Relaxed surfaces of Zn4O4Ga7N7FH (Pmn21)

Miller indices refer to the conventional cell with roughly a = 3.2 Å, b = 32.5 Å, c = 5.2 Å. A slab's termination, or an adsorbate's site, needn't be the most stable one. Unless it was free, the lattice is the bulk crystal's, which may come from another functional.

A (010) slab (4 F, 28 Ga, 4 H, 28 N, 16 O and 16 Zn atoms), relaxed in r2SCAN+rVV10 with the first 52 atoms held:
96
Lattice="3.1605 0 0 0 5.146 0 0 0 78.3445" pbc="T T F"
O 0 3.102 22.223
Zn 0 5.068 22.278
Zn 1.58 2.495 23.213
O 1.58 0.529 23.268
O 1.58 3.106 25.055
Zn 1.58 5.069 25.116
O 0 0.544 26.128
Zn 0 2.562 26.101
N 0 3.22 27.941
Ga 0 5.122 27.952
N 1.58 0.65 28.811
Ga 1.58 2.592 28.821
Ga 1.58 0.013 30.654
N 1.58 3.221 30.656
N 0 0.648 31.564
Ga 0 2.591 31.559
Ga 0 0.016 33.399
N 0 3.222 33.384
N 1.58 0.648 34.317
Ga 1.58 2.578 34.276
O 1.58 3.259 36.008
Ga 1.58 0.012 36.154
N 0 0.571 37.022
Zn 0 2.553 37.32
H 0 0.272 38.003
F 1.58 2.928 38.521
F 0 0.355 39.824
H 1.58 2.845 40.341
Zn 1.58 5.126 41.025
N 1.58 3.144 41.323
Ga 0 2.585 42.19
O 0 0.686 42.337
N 0 3.221 44.027
Ga 0 0.005 44.068
Ga 1.58 2.589 44.946
N 1.58 0.649 44.961
Ga 1.58 0.018 46.786
N 1.58 3.221 46.781
N 0 0.648 47.689
Ga 0 2.586 47.691
Ga 0 0.019 49.523
N 0 3.223 49.533
N 1.58 0.647 50.404
Ga 1.58 2.549 50.393
O 1.58 3.117 52.217
Zn 1.58 5.135 52.244
Zn 0 2.496 53.229
O 0 0.533 53.289
O 0 3.102 55.076
Zn 0 5.068 55.132
O 1.58 0.529 56.122
Zn 1.58 2.495 56.067
F 0 0.438 6.922
H 1.58 2.765 7.405
Zn 1.58 5.142 8.052
N 1.58 3.146 8.354
Ga 0 2.577 9.251
O 0 0.684 9.421
Ga 0 0.005 11.15
N 0 3.219 11.091
Ga 1.58 2.587 12.026
N 1.58 0.646 12.056
Ga 1.58 0.016 13.886
N 1.58 3.218 13.87
N 0 0.644 14.801
Ga 0 2.584 14.795
Ga 0 0.017 16.644
N 0 3.22 16.646
N 1.58 0.643 17.535
Ga 1.58 2.548 17.52
O 1.58 3.119 19.35
Zn 1.58 5.138 19.378
O 0 0.533 20.432
Zn 0 2.498 20.371
O 1.58 3.106 57.913
Zn 1.58 5.071 57.974
O 0 0.546 58.994
Zn 0 2.565 58.966
N 0 3.216 60.81
Ga 0 5.121 60.825
N 1.58 0.647 61.698
Ga 1.58 2.59 61.701
Ga 1.58 0.011 63.55
N 1.58 3.217 63.543
N 0 0.645 64.474
Ga 0 2.589 64.458
Ga 0 0.014 66.318
N 0 3.219 66.288
Ga 1.58 2.578 67.194
N 1.58 0.646 67.254
O 1.58 3.257 68.923
Ga 1.58 0.004 69.093
N 0 0.573 69.991
Zn 0 2.569 70.293
H 0 0.192 70.94
F 1.58 3.011 71.422
